Relaxed structures from a DFT study of Al (Fm-3m); in shear on (001) along [110]

They can include metastable forms, forms that only their symmetry keeps from distorting, and reference structures, such as a clean host or a free molecule. Many lattices were held, and may come from another functional.

The crystal (Al), relaxed in r2SCAN with its shear strain held at 1.4% and its other strains free:
{"group": "C2/m", "cell": {"a": 4.853, "b": 2.82, "c": 2.82, "beta": 124.72}, "sites": [["Al", "2a", 0, 0, 0]]}

The crystal (Al), relaxed in r2SCAN with its shear strain held at 3.5% and its other strains free:
{"group": "C2/m", "cell": {"a": 4.811, "b": 2.82, "c": 2.819, "beta": 123.84}, "sites": [["Al", "2a", 0, 0, 0]]}

The crystal (Al), relaxed in r2SCAN with its shear strain held at 7% and its other strains free:
{"group": "C2/m", "cell": {"a": 4.748, "b": 2.822, "c": 2.816, "beta": 122.3}, "sites": [["Al", "2a", 0, 0, 0]]}

The crystal (Al), relaxed in r2SCAN with its shear strain held at 10.5% and its other strains free:
{"group": "C2/m", "cell": {"a": 4.696, "b": 2.825, "c": 2.811, "beta": 120.63}, "sites": [["Al", "2a", 0, 0, 0]]}

The crystal (Al), relaxed in r2SCAN with its shear strain held at 14% and its other strains free:
{"group": "C2/m", "cell": {"a": 4.659, "b": 2.827, "c": 2.804, "beta": 118.81}, "sites": [["Al", "2a", 0, 0, 0]]}

The crystal (Al), relaxed in r2SCAN with its shear strain held at 17.5% and its other strains free:
{"group": "C2/m", "cell": {"a": 4.634, "b": 2.829, "c": 2.795, "beta": 116.91}, "sites": [["Al", "2a", 0, 0, 0]]}

The crystal (Al), relaxed in r2SCAN with its shear strain held at 21% and its other strains free:
{"group": "C2/m", "cell": {"a": 4.623, "b": 2.828, "c": 2.785, "beta": 114.92}, "sites": [["Al", "2a", 0, 0, 0]]}

The crystal (Al), relaxed in r2SCAN with its shear strain held at 24.5% and its other strains free:
{"group": "C2/m", "cell": {"a": 4.621, "b": 2.828, "c": 2.774, "beta": 112.88}, "sites": [["Al", "2a", 0, 0, 0]]}

The crystal (Al), relaxed in r2SCAN with its shear strain held at 28% and its other strains free:
{"group": "C2/m", "cell": {"a": 4.628, "b": 2.827, "c": 2.763, "beta": 110.84}, "sites": [["Al", "2a", 0, 0, 0]]}

The crystal (Al), relaxed in r2SCAN with its shear strain held at 22.47% and its other strains free:
{"group": "C2/m", "cell": {"a": 4.621, "b": 2.828, "c": 2.781, "beta": 114.07}, "sites": [["Al", "2a", 0, 0, 0]]}

The crystal (Al), relaxed in PBEsol with its shear strain held at 1.4% and its other strains free:
{"group": "C2/m", "cell": {"a": 4.887, "b": 2.84, "c": 2.839, "beta": 124.72}, "sites": [["Al", "2a", 0, 0, 0]]}

The crystal (Al), relaxed in PBEsol with its shear strain held at 3.5% and its other strains free:
{"group": "C2/m", "cell": {"a": 4.845, "b": 2.839, "c": 2.837, "beta": 123.82}, "sites": [["Al", "2a", 0, 0, 0]]}

The crystal (Al), relaxed in PBEsol with its shear strain held at 7% and its other strains free:
{"group": "C2/m", "cell": {"a": 4.782, "b": 2.84, "c": 2.832, "beta": 122.24}, "sites": [["Al", "2a", 0, 0, 0]]}

The crystal (Al), relaxed in PBEsol with its shear strain held at 10.5% and its other strains free:
{"group": "C2/m", "cell": {"a": 4.732, "b": 2.843, "c": 2.825, "beta": 120.53}, "sites": [["Al", "2a", 0, 0, 0]]}

The crystal (Al), relaxed in PBEsol with its shear strain held at 14% and its other strains free:
{"group": "C2/m", "cell": {"a": 4.696, "b": 2.845, "c": 2.816, "beta": 118.68}, "sites": [["Al", "2a", 0, 0, 0]]}

The crystal (Al), relaxed in PBEsol with its shear strain held at 17.5% and its other strains free:
{"group": "C2/m", "cell": {"a": 4.673, "b": 2.846, "c": 2.805, "beta": 116.74}, "sites": [["Al", "2a", 0, 0, 0]]}

The crystal (Al), relaxed in PBEsol with its shear strain held at 24.5% and its other strains free:
{"group": "C2/m", "cell": {"a": 4.664, "b": 2.845, "c": 2.779, "beta": 112.64}, "sites": [["Al", "2a", 0, 0, 0]]}

The crystal (Al), relaxed in PBEsol with its shear strain held at 28% and its other strains free:
{"group": "C2/m", "cell": {"a": 4.67, "b": 2.844, "c": 2.768, "beta": 110.6}, "sites": [["Al", "2a", 0, 0, 0]]}

The crystal (Al), relaxed in PBEsol with its shear strain held at 21% and its other strains free:
{"group": "C2/m", "cell": {"a": 4.664, "b": 2.846, "c": 2.793, "beta": 114.71}, "sites": [["Al", "2a", 0, 0, 0]]}

The crystal (Al), relaxed in RPBE with its shear strain held at 1.4% and its other strains free:
{"group": "C2/m", "cell": {"a": 4.943, "b": 2.872, "c": 2.872, "beta": 124.72}, "sites": [["Al", "2a", 0, 0, 0]]}

The crystal (Al), relaxed in RPBE with its shear strain held at 3.5% and its other strains free:
{"group": "C2/m", "cell": {"a": 4.901, "b": 2.872, "c": 2.87, "beta": 123.82}, "sites": [["Al", "2a", 0, 0, 0]]}

The crystal (Al), relaxed in RPBE with its shear strain held at 7% and its other strains free:
{"group": "C2/m", "cell": {"a": 4.838, "b": 2.873, "c": 2.865, "beta": 122.24}, "sites": [["Al", "2a", 0, 0, 0]]}

The crystal (Al), relaxed in RPBE with its shear strain held at 10.5% and its other strains free:
{"group": "C2/m", "cell": {"a": 4.786, "b": 2.876, "c": 2.858, "beta": 120.53}, "sites": [["Al", "2a", 0, 0, 0]]}

The crystal (Al), relaxed in RPBE with its shear strain held at 14% and its other strains free:
{"group": "C2/m", "cell": {"a": 4.75, "b": 2.878, "c": 2.849, "beta": 118.69}, "sites": [["Al", "2a", 0, 0, 0]]}

The crystal (Al), relaxed in RPBE with its shear strain held at 17.5% and its other strains free:
{"group": "C2/m", "cell": {"a": 4.725, "b": 2.881, "c": 2.838, "beta": 116.75}, "sites": [["Al", "2a", 0, 0, 0]]}

The crystal (Al), relaxed in RPBE with its shear strain held at 24.5% and its other strains free:
{"group": "C2/m", "cell": {"a": 4.716, "b": 2.881, "c": 2.812, "beta": 112.66}, "sites": [["Al", "2a", 0, 0, 0]]}

The crystal (Al), relaxed in RPBE with its shear strain held at 28% and its other strains free:
{"group": "C2/m", "cell": {"a": 4.721, "b": 2.881, "c": 2.8, "beta": 110.62}, "sites": [["Al", "2a", 0, 0, 0]]}

The crystal (Al), relaxed in RPBE with its shear strain held at 21% and its other strains free:
{"group": "C2/m", "cell": {"a": 4.716, "b": 2.881, "c": 2.826, "beta": 114.73}, "sites": [["Al", "2a", 0, 0, 0]]}
